Relaxed structures from a DFT study of interstitial H in amorphous In-Ga-Zn oxide (In:Ga:Zn = 1:3:2)

They can include metastable forms and reference structures, such as a clean host or a free molecule. Learned potentials proposed many of the starting structures, and made any amorphous part.

A periodic cell (Ga36HIn12O96Zn24, charge -1), relaxed in HSE06:
169
Lattice="12.777 0 0 0 12.777 0 0 0 12.777" pbc="T T T"
O 7.349 0.831 0.058
O 10.275 9.085 0.082
O 2.772 7.199 0.236
O 0.545 9.462 0.23
O 8.801 11.31 0.305
O 10.268 1.179 0.396
Ga 6.824 2.586 0.358
O 0.597 12.606 0.432
Ga 2.381 5.262 0.781
O 3.633 0.91 0.933
O 5.24 8.491 0.896
O 1.422 3.08 1.103
O 3.14 10.09 1.095
Zn 1.353 10.964 1.141
O 5.825 11.373 1.234
Ga 7.432 12.219 1.236
O 9.812 6.328 1.292
Zn 8.285 5.108 1.359
In 11.758 5.699 1.402
Zn 1.708 1.003 1.539
Ga 3.537 8.371 1.544
Ga 6.839 7.866 1.593
O 6.644 6.027 1.657
Zn 4.168 2.73 1.789
O 3.779 4.682 1.774
Zn 11.392 0.513 1.893
O 1.003 5.878 1.889
In 9.742 9.937 1.942
O 6.138 2.602 2.062
O 11.287 11.372 2.221
In 4.058 11.816 2.229
Ga 0.415 3.258 2.648
O 11.479 3.938 2.607
O 8.068 8.905 2.604
O 8.576 3.822 2.761
O 2.017 12.06 2.804
O 0.232 1.423 2.862
O 8.082 11.866 2.91
In 5.004 5.871 3.02
O 3.327 7.409 3.068
O 10.198 1.233 3.295
O 11.184 8.969 3.288
Ga 10.069 2.999 3.381
Ga 7.008 3.234 3.54
O 3.345 2.369 3.593
O 6.034 7.735 3.592
O 5.289 12.719 3.672
O 3.833 10.319 3.762
Ga 11.807 10.639 3.822
In 1.507 6.375 3.921
O 1.066 4.131 4.11
O 12.121 6.417 4.087
Ga 6.69 11.689 4.107
O 5.961 4.535 4.286
Zn 4.503 8.677 4.33
Zn 9.306 12.748 4.336
Ga 7.521 8.576 4.442
Zn 0.928 0.73 4.476
Ga 2.368 11.077 4.512
O 0.627 10.437 4.647
Ga 2.793 3.72 4.662
Ga 10.86 7.849 4.732
Zn 4.172 1.055 4.751
O 7.749 2.295 4.921
O 3.375 5.444 4.883
O 10.607 11.434 5.024
O 9.215 8.847 5.13
O 6.59 10.129 5.108
O 10.323 3.546 5.162
Ga 11.473 5.042 5.181
O 2.501 0.045 5.41
O 10.124 6.297 5.486
O 7.672 12.44 5.535
O 1.571 7.42 5.719
O 12.544 1.317 5.921
Zn 6.281 5.123 6.028
O 7.252 7.3 6.035
O 5.282 1.876 6.097
Ga 8.789 3.217 6.169
O 4.478 8.178 6.185
Zn 0.773 9.126 6.171
Ga 10.061 10.168 6.24
O 11.453 8.834 6.337
O 2.658 10.469 6.335
O 2.402 3.077 6.356
Ga 6.911 1.123 6.463
O 12.479 4.425 6.609
Ga 0.599 2.798 6.697
Ga 8.802 6.484 6.703
O 8.056 4.782 6.751
In 3.169 6.538 6.784
Ga 6.968 10.951 6.849
Zn 3.97 2.41 7.328
Ga 5.982 7.803 7.27
Ga 2.409 12.169 7.271
Ga 11.95 0.36 7.427
O 8.254 1.971 7.414
O 5.189 5.871 7.438
Ga 3.842 9.573 7.44
O 8.648 10.458 7.405
O 6.314 12.482 7.717
O 5.803 9.714 7.784
O 0.675 12.104 7.818
O 11.06 11.431 7.856
O 3.208 0.847 8.186
O 9.525 7.172 8.182
O 0.701 9.209 8.152
Zn 0.177 5.22 8.256
Zn 11.216 8.086 8.262
O 10.771 1.368 8.411
O 0.468 2.143 8.412
O 3.176 8.156 8.392
O 1.989 5.876 8.453
O 3.485 11.068 8.635
Ga 12.601 10.697 8.786
O 5.064 3.395 8.88
Zn 4.765 12.566 8.854
Ga 1.423 7.67 8.982
H 4.137 3.644 9.124
O 6.456 7.49 9.057
Zn 8.932 1.489 9.164
O 12.417 6.88 9.205
Ga 5.748 5.72 9.279
In 9.506 10.832 9.283
Zn 2.178 2.191 9.406
Ga 11.661 2.531 9.515
Zn 8.394 7.23 9.748
O 11.235 9.592 9.71
O 12.399 4.208 9.837
Zn 6.258 9.418 9.777
O 7.39 5.21 9.908
Zn 2.682 4.651 10.044
O 8.334 9.299 10.087
O 7.329 2.208 10.27
O 9.872 3.091 10.342
O 4.311 5.733 10.384
In 2.65 10.226 10.357
O 0.733 11.176 10.427
O 8.85 12.577 10.37
Ga 5.536 2.527 10.467
O 4.981 0.739 10.597
Ga 8.207 3.832 10.694
O 1.793 8.254 10.734
O 4.468 9.101 10.797
In 11.558 5.763 10.886
Zn 6.918 0.034 11.051
O 12.219 1.701 11.101
O 9.67 6.52 11.093
Zn 3.806 7.359 11.14
O 1.957 1.242 11.188
O 6.492 10.913 11.173
Ga 0.271 0.028 11.42
O 11.288 11.851 11.446
In 11.796 9.879 11.719
O 3.443 11.54 11.733
O 1.82 4.928 11.833
Ga 3.536 0.564 11.87
In 0.681 3.194 11.909
Zn 8.059 9.85 11.924
Ga 9.76 12.624 12.067
O 5.321 3.026 12.179
Zn 10.281 2.889 12.36
O 12.303 6.952 12.426
Ga 1.109 7.818 12.43
O 11.639 4.267 12.534
In 4.972 10.252 12.479
O 8.259 3.709 12.6
Ga 9.469 7.438 12.654
O 7.754 8.104 12.725

A periodic cell (Ga36HIn12O96Zn24, charge -1), relaxed in r2SCAN:
169
Lattice="12.777 0 0 0 12.777 0 0 0 12.777" pbc="T T T"
O 10.325 9.09 0.13
Ga 6.751 2.577 0.345
O 2.838 7.274 0.315
O 0.573 9.478 0.265
O 8.799 11.322 0.343
O 10.32 1.18 0.367
O 0.53 12.619 0.42
O 3.559 0.874 0.988
O 1.398 3.309 1.021
O 5.258 8.55 0.964
Ga 2.437 5.058 1.107
Zn 1.388 11.011 1.142
In 11.777 5.686 1.222
O 9.806 6.302 1.245
Ga 7.445 12.289 1.25
Zn 8.243 5.103 1.261
O 3.156 10.164 1.253
O 5.811 11.488 1.306
Zn 1.648 1.109 1.387
Ga 3.552 8.425 1.64
O 6.623 6.036 1.73
Ga 6.846 7.881 1.663
Zn 11.44 0.582 1.873
O 1.021 5.993 1.855
Zn 4.229 2.592 1.961
In 9.825 9.977 1.983
O 6.178 2.436 2.094
O 3.759 4.535 2.26
O 11.269 11.495 2.364
In 4.062 11.904 2.373
Ga 0.424 3.352 2.621
O 11.509 4.068 2.611
O 8.13 8.944 2.614
O 8.585 3.822 2.691
O 0.294 1.524 2.752
O 8.113 11.99 2.948
O 1.971 12.09 2.912
In 5.093 5.907 3.241
O 3.357 7.468 3.173
O 10.278 1.311 3.302
Ga 10.106 3.08 3.334
O 11.306 9.087 3.329
Ga 7.079 3.171 3.516
O 6.103 7.811 3.636
O 3.276 2.175 3.692
O 5.313 0.059 3.845
O 3.921 10.364 3.857
Ga 11.89 10.765 3.922
O 1.216 4.222 4.008
In 1.555 6.448 3.986
O 12.204 6.556 4.165
Ga 6.735 11.783 4.155
Zn 1.3 0.837 4.275
O 5.984 4.375 4.322
Zn 9.364 0.088 4.369
Zn 4.568 8.712 4.414
Ga 7.641 8.705 4.448
Ga 2.941 3.775 4.536
Ga 2.4 11.041 4.573
O 0.675 10.393 4.748
Ga 10.925 7.966 4.766
O 7.827 2.265 4.942
O 3.527 5.476 4.922
Zn 4.259 1.139 5.049
O 9.355 9.179 5.046
O 10.365 3.622 5.128
O 6.62 10.203 5.139
Ga 11.497 5.144 5.152
O 10.864 11.739 5.296
O 10.098 6.386 5.405
O 2.657 12.758 5.464
O 7.761 12.494 5.6
O 0.021 1.308 5.763
O 1.674 7.369 5.864
O 7.452 7.514 5.993
Ga 8.891 3.233 6.17
Zn 6.085 4.393 6.208
O 5.405 2.219 6.316
O 2.544 3.128 6.263
O 4.604 8.105 6.261
Zn 0.858 9.072 6.269
O 12.639 4.467 6.425
O 11.515 8.863 6.407
Ga 10.161 10.282 6.362
O 2.691 10.365 6.376
Ga 6.978 1.202 6.535
Ga 0.735 2.822 6.554
O 7.998 4.747 6.675
Ga 8.786 6.411 6.669
Ga 11.878 0.124 6.945
In 3.297 6.413 6.878
Ga 7.016 11.055 6.869
Ga 6.218 8.074 7.17
Ga 2.417 12.094 7.26
O 8.361 2.011 7.457
Zn 3.941 2.646 7.523
O 5.06 5.287 7.543
Ga 3.86 9.503 7.51
O 8.641 10.461 7.464
O 0.642 12.111 7.734
O 6.295 12.576 7.702
O 5.83 9.832 7.821
O 11.043 11.328 7.871
O 3.273 0.789 8.068
O 10.972 1.295 8.11
O 9.535 7.114 8.147
Zn 0.202 5.149 8.181
Zn 11.21 8.037 8.252
O 0.85 9.256 8.253
O 0.752 2.534 8.387
O 3.236 8.049 8.434
O 2.028 5.747 8.544
O 3.489 11.027 8.683
Ga 12.619 10.698 8.788
O 6.505 7.489 8.877
Zn 4.767 12.537 8.874
Ga 1.475 7.612 9.023
Zn 9.174 1.378 9.07
O 12.486 6.876 9.132
Ga 11.829 2.482 9.225
O 11.608 4.291 9.243
Ga 5.822 5.767 9.185
Zn 2.189 1.757 9.379
O 3.832 3.122 9.435
In 9.496 10.763 9.366
Zn 8.409 7.18 9.714
O 11.242 9.528 9.711
O 7.448 5.2 9.811
Zn 6.246 9.428 9.833
Zn 2.876 4.786 10.082
O 8.268 9.25 10.14
O 6.921 2.267 10.168
O 8.832 12.598 10.322
O 9.623 2.796 10.357
O 4.489 5.857 10.382
In 2.629 10.141 10.373
O 0.708 11.189 10.428
Ga 5.161 2.523 10.556
Ga 8.044 3.704 10.639
O 4.871 0.643 10.661
In 11.503 5.741 10.716
O 1.819 8.21 10.779
O 12.213 1.726 10.907
O 4.538 9.084 10.853
Zn 6.888 0.151 10.961
O 9.694 6.633 11.068
O 1.952 1.136 11.182
O 6.494 10.995 11.211
Ga 0.185 0.041 11.389
Zn 3.951 7.333 11.389
O 11.225 11.823 11.415
In 0.893 3.43 11.605
In 11.835 9.846 11.706
O 3.33 11.429 11.827
Ga 3.49 0.44 11.934
Zn 8.004 9.875 11.977
Zn 10.581 2.706 12.056
Ga 9.709 12.635 12.063
O 3.122 4.71 12.213
O 5.099 2.94 12.337
H 3.982 4.227 12.336
O 11.663 4.272 12.345
O 12.402 6.89 12.298
O 8 3.799 12.533
Ga 1.168 7.819 12.51
In 4.981 10.301 12.548
Ga 9.454 7.474 12.656
O 7.391 0.858 12.773
O 7.736 8.127 12.771

A periodic cell (Ga36HIn12O96Zn24, charge -1), relaxed in HSE06:
169
Lattice="12.777 0 0 0 12.777 0 0 0 12.777" pbc="T T T"
O 7.364 0.86 0.006
O 10.317 9.098 0.064
O 2.813 7.332 0.296
O 0.528 9.481 0.266
O 8.797 11.325 0.322
O 10.306 1.175 0.364
Ga 6.739 2.58 0.354
O 0.552 12.62 0.428
O 5.247 8.537 0.942
O 3.569 0.86 0.994
O 1.409 3.287 1.041
Ga 2.434 5.002 1.145
In 11.794 5.677 1.229
O 9.83 6.306 1.218
Zn 1.363 10.99 1.155
Ga 7.431 12.27 1.23
Zn 8.254 5.115 1.283
O 3.146 10.161 1.255
O 5.798 11.472 1.291
Zn 1.666 1.055 1.459
Ga 6.843 7.889 1.64
Ga 3.543 8.425 1.633
O 6.625 6.05 1.73
Zn 11.423 0.544 1.871
O 1.032 5.958 1.876
In 9.829 9.932 1.931
Zn 4.24 2.57 1.998
O 6.187 2.462 2.108
O 3.76 4.521 2.303
O 11.299 11.423 2.272
In 4.052 11.866 2.364
Ga 0.423 3.334 2.632
O 11.511 4.041 2.585
O 8.119 8.954 2.589
O 8.599 3.835 2.709
O 0.287 1.512 2.79
O 8.074 11.996 2.927
O 1.972 12.093 2.908
In 5.093 5.91 3.227
O 3.359 7.447 3.153
O 10.267 1.297 3.283
Ga 10.112 3.063 3.331
O 11.266 9.018 3.284
Ga 7.086 3.201 3.525
O 6.088 7.819 3.616
O 3.282 2.185 3.711
O 5.273 0.022 3.836
O 3.887 10.346 3.858
Ga 11.865 10.69 3.858
O 1.202 4.202 4.025
In 1.557 6.426 3.987
Ga 6.717 11.783 4.142
O 12.208 6.521 4.175
Zn 9.365 0.025 4.316
Zn 1.232 0.817 4.329
O 6.012 4.423 4.326
Zn 4.543 8.693 4.407
Ga 7.62 8.683 4.427
Ga 2.93 3.774 4.551
Ga 2.379 11.042 4.571
Ga 10.903 7.917 4.743
O 0.66 10.373 4.7
O 7.818 2.292 4.946
O 3.511 5.471 4.938
Zn 4.244 1.121 5.043
O 10.381 3.594 5.124
O 9.326 9.053 5.058
O 6.64 10.201 5.125
O 10.747 11.585 5.107
Ga 11.501 5.118 5.164
O 10.1 6.341 5.406
O 2.614 12.757 5.47
O 7.725 12.506 5.578
O 1.683 7.37 5.837
O 12.765 1.305 5.852
O 7.403 7.468 5.978
Ga 8.896 3.233 6.162
Zn 6.116 4.455 6.208
Zn 0.829 9.057 6.228
O 5.405 2.196 6.304
O 2.534 3.119 6.276
O 4.59 8.117 6.263
Ga 10.156 10.254 6.284
O 11.502 8.844 6.365
O 2.679 10.388 6.383
Ga 6.985 1.206 6.532
O 12.627 4.461 6.456
Ga 0.738 2.838 6.597
O 8.024 4.744 6.696
Ga 8.781 6.425 6.651
Ga 7.03 11.064 6.848
In 3.288 6.429 6.879
Ga 11.961 0.221 7.16
Ga 6.207 8.076 7.16
Ga 2.44 12.096 7.274
O 8.39 1.995 7.437
O 8.677 10.494 7.419
Zn 3.961 2.644 7.517
O 5.064 5.322 7.54
Ga 3.855 9.512 7.498
O 6.33 12.573 7.716
O 5.839 9.839 7.795
O 11.102 11.371 7.784
O 0.708 12.17 7.871
O 3.309 0.786 8.059
O 9.525 7.151 8.116
Zn 0.197 5.186 8.192
Zn 11.213 8.056 8.232
O 0.805 9.248 8.204
O 10.975 1.326 8.253
O 0.747 2.518 8.42
O 3.215 8.071 8.417
O 2.024 5.774 8.542
O 3.503 11.02 8.688
Ga 12.635 10.699 8.791
O 6.497 7.507 8.87
Zn 4.79 12.533 8.873
Ga 1.465 7.638 9.014
Zn 9.131 1.443 9.116
O 12.475 6.902 9.142
Ga 5.813 5.792 9.189
Ga 11.849 2.529 9.312
O 11.639 4.324 9.288
In 9.498 10.799 9.309
Zn 2.217 1.747 9.377
O 3.849 3.119 9.433
Zn 8.417 7.197 9.691
O 11.229 9.594 9.681
O 7.431 5.228 9.83
Zn 6.245 9.43 9.816
Zn 2.871 4.781 10.091
O 8.284 9.287 10.097
O 6.934 2.301 10.168
O 8.839 12.596 10.321
O 9.621 2.849 10.393
O 4.473 5.87 10.37
In 2.651 10.149 10.382
O 0.712 11.162 10.454
Ga 5.172 2.521 10.557
O 4.887 0.645 10.667
Ga 8.034 3.744 10.67
In 11.518 5.768 10.739
O 1.769 8.268 10.754
O 4.538 9.072 10.854
Zn 6.889 0.133 10.983
O 12.25 1.761 10.974
O 9.705 6.64 11.047
O 1.973 1.089 11.162
O 6.493 10.977 11.21
Ga 0.224 0.053 11.404
Zn 3.989 7.32 11.441
O 11.251 11.864 11.409
In 0.905 3.447 11.632
In 11.838 9.898 11.683
O 3.365 11.421 11.825
Ga 3.505 0.431 11.945
Zn 8.028 9.872 11.943
Zn 10.585 2.72 12.088
Ga 9.721 12.632 12.056
O 5.101 2.94 12.331
O 3.176 4.774 12.271
O 12.425 6.871 12.316
H 4.007 4.251 12.374
O 11.684 4.282 12.353
Ga 1.157 7.853 12.481
In 4.99 10.286 12.539
O 7.977 3.812 12.555
Ga 9.461 7.47 12.633
O 7.747 8.127 12.756
